Relaxed structures from a DFT study of these cases:
- an O vacancy near the interface of amorphous SiO2 on amorphous InGaZnO4
- an O vacancy with added Cl near the interface of amorphous SiO2 on amorphous InGaZnO4

They can include metastable forms and reference structures, such as a clean host or a free molecule. Learned potentials proposed many of the starting structures, and made any amorphous part.

A periodic cell (ClGa20In20O149Si35Zn20, charge +1), relaxed in HSE06:
245
Lattice="11 0 0 0 11 0 0 0 26.3236" pbc="T T T"
O 6.875 4.557 0
Si 9.318 10.075 0.107
O 7.628 9.96 0.191
O 9.764 0.542 0.438
O 6.718 1.896 0.416
O 1.549 7.5 0.521
Zn 8.844 2.144 0.563
O 4.652 3.761 0.57
Zn 0.427 5.81 0.574
Ga 6.281 0.154 0.718
O 2.177 2.501 0.721
O 2.177 10.456 0.816
In 5.379 5.805 0.899
O 9.518 6.043 0.987
O 6.62 7.469 1.119
O 9.99 9.036 1.189
In 8.588 7.596 1.848
Ga 0.927 8.705 1.921
Zn 3.008 3.864 1.964
In 1.932 1.001 2.19
O 9.056 3.188 2.177
O 1.047 4.719 2.179
O 6.04 10.766 2.482
O 4.312 5.412 2.675
Zn 4.597 9.37 2.72
Ga 10.689 3.589 2.844
O 2.714 8.454 2.857
O 10.995 7.463 3.1
O 0.766 10.259 3.101
O 5.995 2.823 3.183
O 0.476 2.01 3.327
O 3.146 2.525 3.449
Zn 7.856 2.45 3.45
O 3.515 10.924 3.381
O 8.152 8.495 3.669
Ga 5.532 4.491 3.78
Zn 3.654 6.984 3.774
Zn 7.406 10.255 3.833
Zn 0.819 5.867 3.865
In 5.046 1.187 4.01
O 7 5.588 3.958
O 8.558 0.789 4.214
Ga 2.232 9.837 4.176
O 5.136 8.212 4.275
O 10.348 4.487 4.492
In 10.638 0.585 4.584
In 9.939 8.092 4.769
Zn 6.824 7.371 4.872
O 2.389 6.125 4.966
Ga 2.567 2.175 5.171
O 6.197 10.891 5.284
O 1.743 0.539 5.416
O 4.743 4.553 5.446
In 8.382 4.886 5.372
O 7.287 3.084 5.579
O 10.618 9.784 5.627
O 2.644 8.984 5.722
O 4.275 1.871 5.922
O 8.598 6.913 5.882
Zn 5.048 9.31 5.977
O 0.155 7.025 6.171
In 7.881 1.154 6.339
O 10.073 1.727 6.332
O 1.854 3.517 6.278
Zn 10.842 3.54 6.26
Ga 3.14 4.953 6.291
Ga 1.88 7.505 6.536
Ga 5.639 3.456 6.697
O 6.179 7.925 6.954
O 9.445 4.65 7.233
O 8.232 10.273 7.329
In 2.054 10.455 7.265
Zn 10.092 10.082 7.415
O 3.042 6.372 7.458
Ga 9.955 6.483 7.486
O 6.15 1.782 7.635
O 4.268 10.151 7.586
Ga 4.504 0.969 7.678
O 6.577 4.823 7.656
O 3.987 3.861 7.883
Ga 7.479 8.731 7.965
O 2.745 1.245 8.209
O 1.564 8.611 8.18
Zn 5.543 6.578 8.271
Zn 10.359 1.67 8.398
Ga 2.377 3.011 8.431
O 0.351 10.987 8.449
O 8.467 2.151 8.496
Ga 7.95 3.965 8.608
O 8.77 7.491 8.583
O 0.556 3.217 8.783
O 0.37 6.132 8.759
In 2.288 6.983 9.406
Ga 6.779 1.489 9.463
O 4.312 7.695 9.495
O 6.883 9.257 9.643
O 5.002 0.743 9.719
Ga 10.814 4.66 9.675
Zn 4.819 4.057 9.786
In 4.763 9.65 9.772
O 8.974 4.924 9.854
O 6.615 3.308 9.986
Zn 0.901 9.677 10.013
O 3.095 3.046 10.237
O 6.393 6.319 10.197
Ga 8.209 6.604 10.219
O 3.609 5.56 10.552
O 2.839 10.142 10.764
O 10.31 10.497 10.825
O 7.609 0.774 10.936
In 3.082 1.147 10.972
In 8.375 9.798 11.025
O 1.397 8.017 11.077
Ga 4.887 6.778 11.233
O 0.574 5.024 11.321
O 9.733 2.598 11.481
Zn 2.424 4.334 11.525
O 9.07 7.578 11.488
Ga 10.572 0.988 11.903
In 7.714 2.671 11.893
O 1.27 1.67 12.008
O 4.791 8.501 12.041
In 0.164 6.967 12.364
O 5.738 2.628 12.546
Zn 10.628 3.901 12.638
Cl 7.598 5.059 12.691
In 2.72 8.958 12.725
O 7.574 9.503 12.915
O 3.598 1.138 13.014
O 4.538 5.74 13.104
O 9.898 0.059 13.415
O 2.174 6.929 13.415
O 2.437 4.224 13.462
Zn 8.47 7.84 13.478
Ga 5.766 9.187 13.548
Si 5.074 1.526 13.581
O 5.922 0.155 13.667
O 10.305 5.564 13.672
O 10.353 8.397 13.693
O 1.338 10.129 13.721
Zn 7.892 0.208 13.926
Si 3.088 5.684 13.906
In 1.935 2.098 14.017
O 8.231 2.128 14.051
O 10.869 2.697 14.132
Si 10.809 9.885 14.138
In 5.658 4.207 14.164
O 6.628 7.71 14.393
O 4.091 9.242 14.504
O 4.898 2.44 14.881
Si 9.496 2.581 14.991
Si 9.795 5.504 15.211
O 8.659 6.663 15.417
O 9.148 4.065 15.539
O 3.435 5.637 15.49
Si 7.014 6.739 15.647
O 6.378 5.297 15.65
O 10.36 10.046 15.703
O 2.046 2.034 15.991
Si 4.064 9.718 16.075
O 9.755 1.575 16.222
O 0.056 5.753 16.164
O 5.4 10.601 16.277
O 7.899 10.836 16.428
O 2.757 10.556 16.472
Si 9.516 0.038 16.655
Si 3.587 5.158 17.045
O 6.66 7.463 17.041
Si 2.455 1.018 17.142
O 4.391 3.78 17.091
O 4.217 8.485 17.087
Si 6.514 0.219 17.244
O 6.295 1.813 17.393
O 2.093 5.003 17.651
Si 0.576 5.559 17.668
Si 5.269 7.544 17.873
O 3.771 1.445 18.001
Si 4.947 2.549 17.954
O 4.463 6.158 17.967
O 1.268 0.896 18.228
O 9.906 10.782 18.186
O 0.556 7.037 18.323
O 10.591 4.576 18.496
O 6.488 10.564 18.72
Si 10.915 0.715 19.058
O 10.095 2.09 19.274
O 5.744 8.12 19.315
O 5.344 3.097 19.428
O 2.602 8.15 19.618
Si 10.34 3.598 19.759
Si 1.167 7.411 19.755
Si 5.882 9.64 19.897
O 4.358 9.998 20.329
O 0.251 0.041 20.475
O 3.115 3.989 20.458
O 0.181 8.409 20.549
O 1.384 6.048 20.578
O 0.646 3.548 20.692
Si 4.698 3.854 20.683
O 9.104 4.119 20.688
O 5.235 5.374 20.866
Si 3.343 8.87 20.872
Si 1.779 4.586 21.105
O 6.746 9.804 21.24
Si 0.619 9.75 21.357
O 4.063 7.698 21.746
O 2.196 9.635 21.715
O 4.978 3.019 22.034
Si 5.007 6.427 22.068
Si 8.825 3.974 22.273
O 6.481 6.957 22.417
O 7.549 3.038 22.541
O 1.916 4.726 22.701
O 8.904 8.045 22.848
O 10.845 9.83 22.75
Si 6.772 10.375 22.772
O 6.09 0.837 22.879
Si 6.121 2.433 23.001
O 10.16 3.435 23.001
O 8.542 5.417 23.014
O 8.349 10.61 23.101
Si 7.855 6.887 23.213
O 4.359 5.595 23.329
Si 9.443 9.476 23.418
O 6.112 9.365 23.821
Si 2.917 5.077 23.898
O 5.788 2.886 24.525
Si 10.568 3.459 24.569
O 2.352 6.356 24.734
O 0.738 2.38 24.831
O 2.971 3.716 24.794
O 7.574 6.922 24.822
O 9.691 9.409 25.005
O 2.987 0.937 25.101
O 2.828 9.098 25.069
O 10.882 4.95 25.167
O 9.136 3.188 25.32
Si 2.251 2.381 25.422
In 8.693 5.273 25.622
In 6.179 8.458 25.611
Si 2.744 7.592 25.703
Si 3.174 10.493 25.868
Si 5.954 3.215 26.094
O 4.295 7.293 26.182
O 4.779 10.316 26.319

A periodic cell (ClGa20In20O149Si35Zn20, charge +1), relaxed in HSE06:
245
Lattice="11 0 0 0 11 0 0 0 26.3236" pbc="T T T"
O 4.765 10.322 0.019
Si 9.315 10.086 0.101
O 7.625 9.974 0.195
O 9.766 0.556 0.41
O 6.722 1.905 0.413
O 1.564 7.5 0.525
Zn 8.854 2.159 0.561
O 4.655 3.764 0.57
Zn 0.437 5.817 0.589
Ga 6.276 0.167 0.722
O 2.175 2.502 0.734
O 2.146 10.448 0.825
In 5.396 5.808 0.908
O 9.529 6.059 0.992
O 6.637 7.472 1.12
O 10.003 9.058 1.179
In 8.609 7.615 1.853
Ga 0.942 8.732 1.908
Zn 3.012 3.877 1.975
In 1.918 1.008 2.204
O 9.082 3.219 2.163
O 1.065 4.736 2.188
O 6.044 10.793 2.487
O 4.333 5.416 2.679
Zn 4.619 9.393 2.731
O 2.743 8.471 2.848
Ga 10.714 3.603 2.855
O 0.006 7.491 3.087
O 0.759 10.257 3.135
O 6.013 2.836 3.208
O 0.472 2.011 3.339
Zn 7.873 2.472 3.415
O 3.513 10.948 3.372
O 3.148 2.548 3.458
O 8.171 8.55 3.647
Ga 5.558 4.51 3.794
Zn 3.684 6.998 3.76
Zn 7.422 10.303 3.836
O 7.022 5.609 3.923
Zn 0.827 5.907 3.886
In 5.04 1.21 4.028
O 8.564 0.844 4.223
Ga 2.249 9.842 4.163
O 5.156 8.231 4.287
O 10.379 4.515 4.494
In 10.642 0.616 4.655
Zn 6.86 7.401 4.84
In 9.967 8.163 4.755
O 2.433 6.135 4.949
Ga 2.555 2.202 5.174
In 8.432 4.929 5.34
O 6.2 10.915 5.282
O 1.731 0.568 5.428
O 4.774 4.575 5.463
O 7.299 3.172 5.63
O 2.636 9.02 5.721
O 10.508 9.842 5.719
O 8.612 6.941 5.815
O 4.247 1.871 5.93
Zn 5.082 9.335 5.986
O 0.206 7.023 6.094
In 7.903 1.228 6.335
O 10.08 1.856 6.311
O 1.874 3.551 6.295
Zn 10.865 3.643 6.315
Ga 3.165 4.98 6.29
Ga 1.909 7.524 6.517
Ga 5.664 3.524 6.74
O 6.245 7.976 6.98
O 9.443 4.775 7.268
In 2.018 10.486 7.263
O 3.058 6.399 7.447
Ga 10.01 6.618 7.468
O 8.171 10.537 7.513
O 6.137 1.854 7.636
Zn 10.035 9.814 7.597
O 4.261 10.17 7.576
Ga 4.509 0.991 7.668
O 6.551 4.892 7.751
O 3.993 3.887 7.9
Ga 7.533 8.862 7.934
O 1.589 8.621 8.18
O 2.75 1.257 8.263
Zn 10.351 1.642 8.316
Zn 5.611 6.647 8.322
O 9.213 8.098 8.269
Ga 2.376 3.04 8.423
O 0.319 10.975 8.437
O 8.486 2.237 8.507
Ga 7.972 4.029 8.604
O 0.398 6.16 8.743
O 0.544 3.239 8.751
Ga 6.836 1.498 9.419
In 2.303 6.986 9.396
O 4.339 7.677 9.508
Ga 10.821 4.695 9.641
O 5.042 0.73 9.697
O 6.865 9.121 9.651
In 4.775 9.643 9.725
Zn 4.835 4.085 9.79
O 8.976 4.981 9.861
O 6.631 3.302 10.039
Zn 0.884 9.644 9.967
O 3.097 3.063 10.243
O 6.315 6.223 10.36
O 3.544 5.576 10.571
O 2.841 10.117 10.733
O 10.265 10.384 10.815
O 7.62 0.714 10.903
In 3.071 1.131 10.859
Ga 8.033 6.177 10.884
In 8.337 9.686 10.987
O 1.4 8.021 11.093
O 0.561 4.994 11.306
Ga 4.801 6.766 11.306
O 9.693 2.575 11.509
Zn 2.43 4.309 11.563
O 9.053 7.476 11.598
Ga 10.487 0.93 11.796
O 1.219 1.54 11.926
In 7.668 2.573 11.918
O 4.769 8.503 12.064
In 0.196 6.925 12.361
O 5.704 2.623 12.625
Zn 10.748 3.81 12.65
In 2.714 9.012 12.699
Cl 7.651 4.971 12.808
O 3.587 1.018 12.925
O 7.585 9.458 12.925
O 4.529 5.778 13.13
O 9.892 0.039 13.392
O 2.414 4.302 13.469
O 2.171 7.019 13.46
O 5.92 0.11 13.646
Si 5.02 1.448 13.57
Zn 8.542 7.888 13.593
Ga 5.756 9.152 13.557
O 10.365 5.511 13.666
O 10.452 8.406 13.703
O 1.352 10.266 13.802
Zn 7.885 0.168 13.915
Si 3.053 5.735 13.909
In 1.778 1.544 13.985
O 8.219 2.077 14.07
O 10.884 2.591 14.133
Si 10.803 9.909 14.155
In 5.399 4.122 14.266
O 6.615 7.702 14.437
O 4.066 9.245 14.511
O 4.777 2.289 14.907
Si 9.502 2.531 14.983
Si 9.827 5.463 15.188
O 8.667 6.62 15.353
O 9.183 4.027 15.515
O 3.464 5.65 15.494
O 6.42 5.205 15.562
Si 7.016 6.663 15.623
O 10.332 10.042 15.71
O 2.013 1.859 15.928
Si 4.072 9.659 16.096
O 9.738 1.556 16.245
O 0.05 5.751 16.172
O 5.386 10.577 16.287
O 7.882 10.812 16.443
O 2.756 10.441 16.57
Si 9.492 0.025 16.679
O 4.38 3.761 17.036
Si 3.576 5.147 17.048
O 6.705 7.305 17.067
O 4.292 8.396 17.053
Si 2.437 0.939 17.152
Si 6.496 0.203 17.251
O 6.273 1.798 17.385
O 2.084 4.984 17.646
Si 0.565 5.54 17.674
Si 4.921 2.535 17.931
Si 5.314 7.468 17.885
O 3.742 1.439 17.986
O 4.467 6.103 18.001
O 1.256 0.865 18.247
O 9.891 10.756 18.204
O 0.541 7.015 18.332
O 10.587 4.547 18.495
O 6.48 10.553 18.727
Si 10.901 0.692 19.076
O 10.083 2.069 19.282
O 5.782 8.089 19.308
O 5.311 3.105 19.396
O 2.59 8.116 19.616
Si 10.337 3.577 19.765
Si 1.15 7.39 19.764
Si 5.884 9.612 19.895
O 4.352 9.958 20.302
O 0.236 0.028 20.496
O 3.111 3.998 20.468
O 1.352 6.029 20.593
O 0.171 8.399 20.551
O 0.648 3.522 20.691
Si 4.694 3.849 20.675
O 9.105 4.107 20.691
O 5.25 5.362 20.864
Si 3.336 8.841 20.863
Si 1.766 4.572 21.119
O 6.733 9.787 21.244
Si 0.616 9.733 21.366
O 4.059 7.675 21.738
O 2.197 9.616 21.706
O 4.986 3 22.013
Si 5.007 6.409 22.07
Si 8.826 3.97 22.278
O 6.473 6.952 22.427
O 7.553 3.031 22.544
O 1.903 4.711 22.713
O 8.898 8.041 22.838
O 10.854 9.808 22.765
Si 6.774 10.369 22.773
O 6.092 0.83 22.877
Si 6.122 2.427 22.998
O 10.166 3.44 23.003
O 8.54 5.416 23.005
O 8.355 10.606 23.078
Si 7.854 6.883 23.214
O 4.354 5.57 23.32
Si 9.439 9.468 23.415
O 6.122 9.365 23.831
Si 2.913 5.067 23.904
O 5.782 2.884 24.519
Si 10.57 3.468 24.573
O 2.362 6.356 24.732
O 0.733 2.382 24.84
O 2.969 3.709 24.803
O 7.582 6.922 24.822
O 9.668 9.403 25.002
O 2.975 0.932 25.118
O 2.831 9.097 25.078
O 10.889 4.955 25.175
O 9.133 3.2 25.314
Si 2.244 2.379 25.436
In 8.701 5.282 25.636
In 6.19 8.459 25.622
Si 2.755 7.588 25.707
Si 3.161 10.49 25.887
Si 5.953 3.221 26.088
O 4.309 7.29 26.178
O 6.876 4.561 26.313
